Relaxed surfaces of Zr6Pd16Zn7 (Fm-3m)

Miller indices refer to the conventional cell with roughly a = 12.3 Å. A slab's termination, or an adsorbate's site, needn't be the most stable one. Unless it was free, the lattice is the bulk crystal's, which may come from another functional.

A (110) slab (48 Pd, 21 Zn and 18 Zr atoms), relaxed in r2SCAN with the first 29 atoms held:
87
Lattice="8.6951 0 0 0 12.2967 0 0 0 26.4876" pbc="T T F"
Pd 4.348 4.174 11.848
Pd 4.348 8.123 11.848
Zr 1.781 0 12.074
Zr 6.914 0 12.074
Pd 0 4.686 12.36
Pd 0 7.611 12.36
Zn 2.174 3.074 12.466
Zn 6.521 3.074 12.466
Zn 2.174 9.223 12.466
Zn 6.521 9.223 12.466
Pd 4.348 1.462 12.572
Pd 4.348 10.835 12.572
Zr 2.566 6.148 12.859
Zr 6.129 6.148 12.859
Pd 0 1.975 13.085
Pd 0 10.322 13.085
Zn 0 0 14.64
Zn 4.348 0 14.64
Pd 2.28 1.462 14.64
Pd 6.415 1.462 14.64
Zr 4.348 3.629 14.64
Pd 1.555 4.174 14.64
Pd 7.14 4.174 14.64
Zn 0 6.148 14.64
Pd 1.555 8.123 14.64
Pd 7.14 8.123 14.64
Zr 4.348 8.667 14.64
Pd 2.28 10.835 14.64
Pd 6.415 10.835 14.64
Pd 0 1.738 7.653
Pd 0 10.559 7.653
Zn 2.184 3.091 7.955
Zn 6.511 3.091 7.955
Zn 2.184 9.205 7.955
Zn 6.511 9.205 7.955
Pd 4.348 1.406 8.061
Zr 2.391 6.148 8.091
Zr 6.304 6.148 8.091
Pd 4.348 10.891 8.061
Pd 0 4.552 8.182
Pd 0 7.745 8.182
Pd 4.348 4.222 8.621
Pd 4.348 8.075 8.621
Zr 1.865 0 8.665
Zr 6.83 0 8.665
Zn 0 6.148 10.21
Zn 4.348 0 10.32
Pd 2.779 2.002 10.264
Pd 5.916 2.002 10.264
Zr 0 2.492 10.28
Pd 2.07 4.667 10.309
Pd 6.625 4.667 10.309
Zn 4.348 6.148 10.299
Pd 2.07 7.629 10.309
Pd 6.625 7.629 10.309
Zr 0 9.804 10.28
Pd 2.779 10.295 10.264
Pd 5.916 10.295 10.264
Pd 0 1.965 16.246
Pd 0 10.332 16.246
Zr 2.606 6.148 16.414
Zr 6.089 6.148 16.414
Pd 4.348 1.46 16.757
Zn 2.205 3.075 16.801
Zn 6.49 3.075 16.801
Zn 2.205 9.221 16.801
Zn 6.49 9.221 16.801
Pd 4.348 10.837 16.757
Pd 0 4.727 16.911
Pd 0 7.569 16.911
Zr 1.884 0 17.119
Zr 6.811 0 17.119
Pd 4.348 4.18 17.48
Pd 4.348 8.117 17.48
Zr 0 2.759 18.799
Zr 0 9.538 18.799
Pd 2.067 4.728 18.87
Pd 6.628 4.728 18.87
Pd 2.067 7.569 18.87
Pd 6.628 7.569 18.87
Zn 4.348 0 19.002
Pd 2.615 1.923 18.987
Pd 6.08 1.923 18.987
Pd 2.615 10.374 18.987
Pd 6.08 10.374 18.987
Zn 0 6.148 19.146
Zn 4.348 6.148 19.123

A (100) slab (32 Pd, 14 Zn and 12 Zr atoms), relaxed in r2SCAN:
58
Lattice="8.6951 0 0 0 8.6951 0 0 0 27.2967" pbc="T T F"
Zn 6.451 2.288 7.645
Zn 6.451 6.407 7.645
Pd 5.924 0 8.548
Zr 8.624 0 8.461
Pd 0.115 2.651 8.603
Pd 0.115 6.044 8.603
Pd 2.572 0 8.657
Pd 4.331 2.209 9.127
Pd 6.525 4.348 9.094
Pd 4.331 6.486 9.127
Pd 2.235 4.348 9.18
Zn 4.318 0 10.527
Zn 0.028 4.348 10.522
Zn 4.379 4.348 10.485
Zr 1.827 1.812 10.633
Zr 6.889 1.812 10.586
Zr 1.827 6.883 10.633
Zr 6.889 6.883 10.586
Pd 4.352 2.306 12.039
Pd 6.421 4.348 12.009
Pd 4.352 6.389 12.039
Pd 2.327 4.348 12.06
Pd 5.875 0 12.518
Pd 0.014 2.811 12.538
Pd 0.014 5.884 12.538
Pd 2.807 0 12.564
Zr 8.673 0 13.085
Zn 6.532 2.169 13.632
Zn 6.532 6.526 13.632
Zn 2.184 2.179 13.665
Zn 2.184 6.516 13.665
Zr 4.326 4.348 14.212
Pd 7.155 4.348 14.733
Pd 4.361 1.536 14.758
Pd 1.528 4.348 14.779
Pd 4.361 7.159 14.758
Pd 6.675 0 15.237
Pd 2.073 0 15.288
Pd 0.005 2.042 15.258
Pd 0.005 6.654 15.258
Zr 2.542 2.536 16.711
Zr 6.175 2.535 16.664
Zr 2.542 6.159 16.711
Zr 6.175 6.16 16.664
Zn 0.031 0 16.811
Zn 4.376 0 16.775
Zn 8.665 4.348 16.77
Pd 6.583 0 18.117
Pd 2.177 0 18.203
Pd 8.679 2.138 18.17
Pd 8.679 6.557 18.17
Pd 6.919 4.348 18.64
Pd 4.463 1.697 18.694
Pd 1.577 4.348 18.748
Pd 4.463 6.998 18.694
Zr 4.277 4.348 18.835
Zn 2.103 2.059 19.652
Zn 2.103 6.636 19.652

A (111) slab (32 Pd, 14 Zn and 12 Zr atoms), relaxed in r2SCAN with the first 22 atoms held:
58
Lattice="8.6951 0 0 -4.3476 7.5302 0 0 0 27.9479" pbc="T T F"
Pd 2.068 1.194 11.66
Pd 6.627 1.194 11.66
Pd 4.348 5.142 11.66
Pd 0 5.02 12.374
Zn 0 0 12.504
Zn 4.348 0 12.504
Zn -2.174 3.765 12.504
Zn 2.174 3.765 12.504
Pd 4.348 2.51 12.634
Pd 0 2.388 13.348
Pd -2.28 6.336 13.348
Pd 2.28 6.336 13.348
Zr 2.566 1.482 14.6
Zr 6.129 1.482 14.6
Zr 4.348 4.567 14.6
Pd -1.555 4.122 14.914
Pd 1.555 4.122 14.914
Pd 0 6.816 14.914
Pd 0 0 15.037
Zn 0 2.51 16.054
Zn -2.174 6.275 16.054
Zn 2.174 6.275 16.054
Pd 0 1.913 7.792
Zr -1.661 4.061 7.781
Zr 1.661 4.061 7.781
Pd -2.691 6.574 7.792
Pd 2.691 6.574 7.792
Zr 0 6.939 7.781
Pd 4.348 2.51 7.923
Zn 2.182 1.26 8.892
Zn 6.513 1.26 8.892
Zn 4.348 5.011 8.892
Pd 0 0 9.887
Pd 4.348 0.724 10.091
Pd 2.801 3.403 10.091
Pd 5.895 3.403 10.091
Zr 0 2.927 10.472
Zr -1.813 6.067 10.472
Zr 1.813 6.067 10.472
Pd 0 5.02 17.066
Pd 1.579 0.912 17.229
Pd 7.116 0.912 17.229
Pd 4.348 5.707 17.229
Zr 4.348 0.438 17.511
Zr 2.553 3.546 17.511
Zr 6.142 3.546 17.511
Pd 0 2.643 18.717
Pd -2.059 6.209 18.717
Pd 2.059 6.209 18.717
Pd 4.348 2.51 19.379
Pd 0 0 19.477
Zn 0 5.02 19.682
Zn 2.147 1.24 19.765
Zn 6.548 1.24 19.765
Zn 4.348 5.051 19.765
Pd -2.118 3.798 20.139
Pd 2.118 3.798 20.139
Pd 0 7.465 20.139

A (331) slab (64 Pd, 28 Zn and 24 Zr atoms), relaxed in r2SCAN with the first 43 atoms held:
116
Lattice="8.6951 0 0 4.3476 18.9505 0 0 0 26.1812" pbc="T T F"
Pd 8.695 12.682 11.021
Pd 2.792 0.073 11.124
Pd 5.903 0.073 11.124
Pd 4.348 6.414 11.227
Zr 4.348 18.493 11.249
Pd 8.695 7.03 11.609
Pd 6.415 16.384 11.746
Pd 10.975 16.384 11.746
Zr 2.566 8.568 11.758
Zr 6.129 8.568 11.758
Zn 2.174 5.486 12.082
Zn 6.521 5.486 12.082
Zn 4.348 14.961 12.082
Zn 8.695 14.961 12.082
Zr 1.781 2.403 12.405
Zr 6.914 2.403 12.405
Pd 6.415 13.538 12.417
Pd 10.975 13.538 12.417
Pd 4.348 3.941 12.554
Pd 8.695 4.557 12.936
Zr 4.348 11.428 12.914
Pd 7.14 10.898 13.039
Pd 10.25 10.898 13.039
Pd 8.695 17.24 13.142
Pd 4.348 1.095 13.225
Zn 8.695 8.977 13.492
Zn 6.521 18.452 13.492
Zn 10.869 18.452 13.492
Pd 8.695 0.714 13.842
Pd 4.348 16.859 13.759
Pd 7.14 7.055 13.945
Pd 10.25 7.055 13.945
Pd 8.695 13.396 14.048
Zr 4.348 6.525 14.07
Pd 4.348 14.012 14.43
Pd 2.28 4.415 14.567
Pd 6.415 4.415 14.567
Zr 6.914 15.55 14.579
Zr 10.476 15.55 14.579
Zn 4.348 2.992 14.903
Zn 8.695 2.992 14.903
Zn 6.521 12.467 14.903
Zn 10.869 12.467 14.903
Pd 8.695 2.953 7.671
Zn 2.183 4.449 7.758
Zn 6.511 4.448 7.757
Pd 8.695 5.744 7.864
Zn 4.348 14.056 7.978
Pd 4.347 2.749 8.217
Pd 6.062 12.156 8.323
Pd 11.327 12.156 8.322
Pd 4.348 5.528 8.45
Pd 4.347 18.621 8.479
Zr 8.694 11.361 8.688
Pd 4.348 0.057 8.832
Pd 6.633 9.434 9.036
Pd 10.757 9.434 9.035
Zr 1.848 1.585 9.102
Zr 6.847 1.586 9.102
Zn 4.347 7.984 9.101
Zn 8.695 7.996 9.069
Zn 6.518 17.387 9.164
Zn 10.872 17.387 9.163
Pd 2.074 6.619 9.624
Pd 6.62 6.619 9.624
Pd 4.347 15.985 9.64
Zr 6.798 14.377 9.789
Zr 10.591 14.377 9.788
Pd 8.695 16.432 10.005
Zr 8.695 4.4 10.094
Pd 2.764 3.937 10.19
Pd 5.931 3.937 10.19
Pd 4.347 10.226 10.293
Pd 4.347 13.04 10.405
Zn 4.347 2.01 10.706
Zn 6.497 11.456 10.691
Zn 10.893 11.456 10.691
Pd 8.695 9.811 10.939
Pd 2.262 1.571 15.24
Pd 6.433 1.572 15.24
Zr 2.587 9.408 15.226
Zr 6.109 9.407 15.226
Pd 8.695 10.917 15.402
Zr 8.696 18.453 15.689
Pd 4.348 11.569 15.799
Pd 5.901 17.908 15.877
Pd 11.49 17.909 15.877
Pd 8.695 5.296 15.956
Pd 8.695 8.135 16.026
Zn 2.224 6.484 16.292
Zn 6.472 6.484 16.292
Zn 4.348 15.903 16.339
Pd 4.348 4.862 16.687
Pd 4.348 7.722 16.715
Zr 8.696 13.456 16.771
Pd 5.993 14.01 16.855
Pd 11.397 14.011 16.854
Pd 8.695 1.508 16.986
Zr 1.893 3.588 17.187
Zr 6.803 3.588 17.188
Pd 4.348 1.974 17.301
Pd 6.628 11.309 17.29
Pd 10.762 11.309 17.29
Zr 6.957 16.377 17.749
Zr 10.437 16.378 17.75
Zn 2.166 0.596 17.838
Zn 6.53 0.596 17.838
Zn 4.347 10.023 17.84
Pd 2.066 8.548 17.948
Pd 6.629 8.548 17.949
Zn 8.695 9.995 17.887
Pd 4.349 17.809 18.114
Zr 8.696 6.626 18.26
Pd 8.696 18.325 18.418
Pd 2.599 5.804 18.654
Pd 6.098 5.802 18.655

A (311) slab (48 Pd, 21 Zn and 18 Zr atoms), relaxed in r2SCAN with the first 34 atoms held:
87
Lattice="8.6951 0 0 -4.3476 14.4192 0 0 0 27.3135" pbc="T T F"
Pd 4.348 2.686 11.452
Zn 4.348 0 11.803
Zn -2.174 7.21 11.803
Zn 2.174 7.21 11.803
Pd 0 11.734 12.154
Pd 2.28 4.556 12.334
Pd 6.415 4.556 12.334
Pd 4.348 11.051 12.398
Pd 0 6.181 12.534
Zr 1.781 1.611 12.562
Zr 6.914 1.611 12.562
Pd 4.348 6.426 13.216
Zr 0 8.939 13.232
Pd -1.555 13.577 13.589
Pd 1.555 13.577 13.589
Zn 0 3.933 13.657
Zn 4.348 3.933 13.657
Pd 2.792 8.707 13.725
Pd 5.903 8.707 13.725
Zn -2.174 11.142 13.657
Zn 2.174 11.142 13.657
Pd 4.348 1.439 14.098
Zr 4.348 13.345 14.082
Pd 0 1.684 14.78
Zr -1.781 6.254 14.751
Zr 1.781 6.254 14.751
Pd 0 11.233 14.915
Pd 2.28 3.309 14.979
Pd 6.415 3.309 14.979
Pd 4.348 10.551 15.16
Zn 2.174 0.655 15.511
Zn 6.521 0.655 15.511
Zn 4.348 7.865 15.511
Pd 4.348 5.179 15.861
Pd 4.348 9.575 7.602
Pd 0 9.06 7.803
Zn 0 6.54 8.065
Zn -2.024 13.621 8.132
Zn 2.024 13.621 8.132
Pd 0 3.791 8.649
Pd -2.148 11.131 8.67
Pd 2.148 11.131 8.67
Pd 4.348 12.903 8.801
Zr -2.433 8.3 9.024
Zr 2.433 8.3 9.024
Pd 0 12.985 9.533
Zr 0 1.108 9.692
Pd -1.654 5.738 9.808
Pd 1.654 5.738 9.808
Zn 2.251 3.295 9.899
Zn 6.444 3.295 9.899
Zn 0 10.486 9.871
Zn 4.348 10.549 9.901
Pd 2.764 0.835 10
Pd 5.931 0.835 10
Pd 0 7.981 10.456
Zr 4.348 5.447 10.604
Zr -2.565 12.823 11.03
Zr 2.565 12.823 11.03
Pd 4.348 8.265 11.06
Pd 0 3.342 11.254
Pd -2.045 9.878 11.279
Pd 2.045 9.878 11.279
Pd -2.378 12.402 16.025
Pd 2.378 12.402 16.025
Pd 0 4.387 16.238
Zr -1.801 9.487 16.241
Zr 1.801 9.487 16.241
Pd 0 13.97 16.237
Zr 4.348 2.366 16.7
Pd 4.348 14.328 16.965
Zn 2.315 4.557 17.343
Zn 6.38 4.557 17.343
Pd 2.692 7.088 17.316
Pd 6.003 7.088 17.316
Zr 0 6.793 17.43
Zn 0 11.668 17.396
Pd 1.625 2.092 17.484
Pd 7.071 2.092 17.484
Zn 4.348 11.859 17.633
Pd 4.348 9.294 17.695
Zr -1.848 13.904 18.207
Zr 1.848 13.904 18.207
Pd 0 9.242 18.343
Pd -2.159 11.056 18.567
Pd 2.159 11.056 18.567
Pd 0 12.669 19.702

A (210) slab (64 Pd, 28 Zn and 24 Zr atoms), relaxed in r2SCAN with the first 50 atoms held:
116
Lattice="12.2967 0 0 -6.1484 13.7482 0 0 0 27.2729" pbc="T T F"
Pd 4.174 3.633 11.524
Pd 8.123 3.633 11.524
Zn 3.074 1.375 11.624
Zn 9.223 1.375 11.624
Zr -2.519 8.249 11.624
Zr 2.519 8.249 11.624
Zn 6.148 8.249 11.624
Pd -4.174 12.865 11.725
Pd 4.174 12.865 11.725
Zr 0 1.127 12.121
Pd 4.686 6.287 12.278
Pd 7.611 6.287 12.278
Pd -1.462 13.094 12.412
Pd 1.462 13.094 12.412
Pd -1.975 5.6 12.508
Pd 1.975 5.6 12.508
Zr 0 10.502 12.751
Zn 0 4.124 12.999
Zn 6.148 4.124 12.999
Zn -3.074 10.999 12.999
Zn 3.074 10.999 12.999
Zr 6.148 11.495 13.248
Pd 1.975 2.649 13.491
Pd 10.322 2.649 13.491
Pd 4.686 8.903 13.586
Pd 7.611 8.903 13.586
Pd 4.686 1.962 13.72
Pd 7.611 1.962 13.72
Zr 0 7.122 13.878
Pd -1.975 9.132 14.274
Pd 1.975 9.132 14.274
Zr 2.519 0 14.374
Zn 6.148 0 14.374
Zr 9.778 0 14.374
Zn -3.074 6.874 14.374
Zn 3.074 6.874 14.374
Pd 4.174 4.616 14.475
Pd 8.123 4.616 14.475
Zr 6.148 6.626 14.871
Pd -1.462 11.786 15.028
Pd 1.462 11.786 15.028
Pd -1.462 4.845 15.162
Pd 1.462 4.845 15.162
Pd -4.174 11.099 15.257
Pd 4.174 11.099 15.257
Zr 0 2.253 15.501
Zn 3.074 2.75 15.749
Zn 9.223 2.75 15.749
Zn 0 9.624 15.749
Zn 6.148 9.624 15.749
Zn 0 6.699 7.543
Pd 4.613 5.05 8.076
Pd 7.684 5.05 8.076
Pd -1.516 4.795 8.342
Pd 1.516 4.795 8.342
Zn 0 2.78 8.748
Pd -1.922 7.507 8.974
Pd 1.922 7.507 8.974
Zn -3.287 9.63 8.985
Zn 3.287 9.63 8.985
Zr 3.486 2.849 9.091
Zr 8.811 2.849 9.091
Pd 4.181 0.257 9.708
Pd 8.116 0.257 9.708
Pd 1.405 0.851 9.651
Pd 10.892 0.851 9.651
Pd 4.65 7.588 9.68
Pd 7.647 7.588 9.68
Zr 0 9.294 9.668
Zr 6.148 5.133 10.206
Zn 3.13 5.573 10.174
Zn 9.167 5.573 10.174
Zn 6.148 12.339 10.15
Zn 0 12.472 10.204
Zr 0 5.988 10.503
Pd -1.961 10.937 10.68
Pd 1.961 10.937 10.68
Pd -1.438 3.436 10.83
Pd 1.438 3.436 10.83
Pd 4.7 10.249 10.994
Pd 7.596 10.249 10.994
Zr 6.148 1.548 11.256
Zr 6.148 3.22 15.935
Pd 4.137 8.152 16.26
Pd 8.159 8.152 16.26
Pd 4.598 0.62 16.423
Pd 7.699 0.62 16.423
Pd -1.451 7.449 16.41
Pd 1.451 7.449 16.41
Zr 6.148 12.574 16.511
Pd 1.803 0.846 17.015
Pd 10.494 0.846 17.015
Zr 3.573 5.518 17.072
Zr 8.724 5.518 17.072
Zn 0 5.474 17.198
Zn -3.075 12.392 17.239
Zn 3.075 12.392 17.239
Pd -1.942 10.128 17.331
Pd 1.942 10.128 17.331
Zr 0 12.113 17.271
Pd -1.484 3.506 17.681
Pd 1.484 3.506 17.681
Pd 4.747 10.319 17.865
Pd 7.549 10.319 17.865
Pd 4.162 2.954 18.042
Pd 8.135 2.954 18.042
Zr 6.148 7.748 18.106
Zn 6.148 1.371 18.306
Zr 0 8.434 18.438
Zn -3.083 8.303 18.647
Zn 3.083 8.303 18.647
Zr 6.148 4.441 18.937
Pd -1.589 6.24 19.027
Pd 1.589 6.24 19.027
Pd 4.325 6.242 19.558
Pd 7.971 6.242 19.558
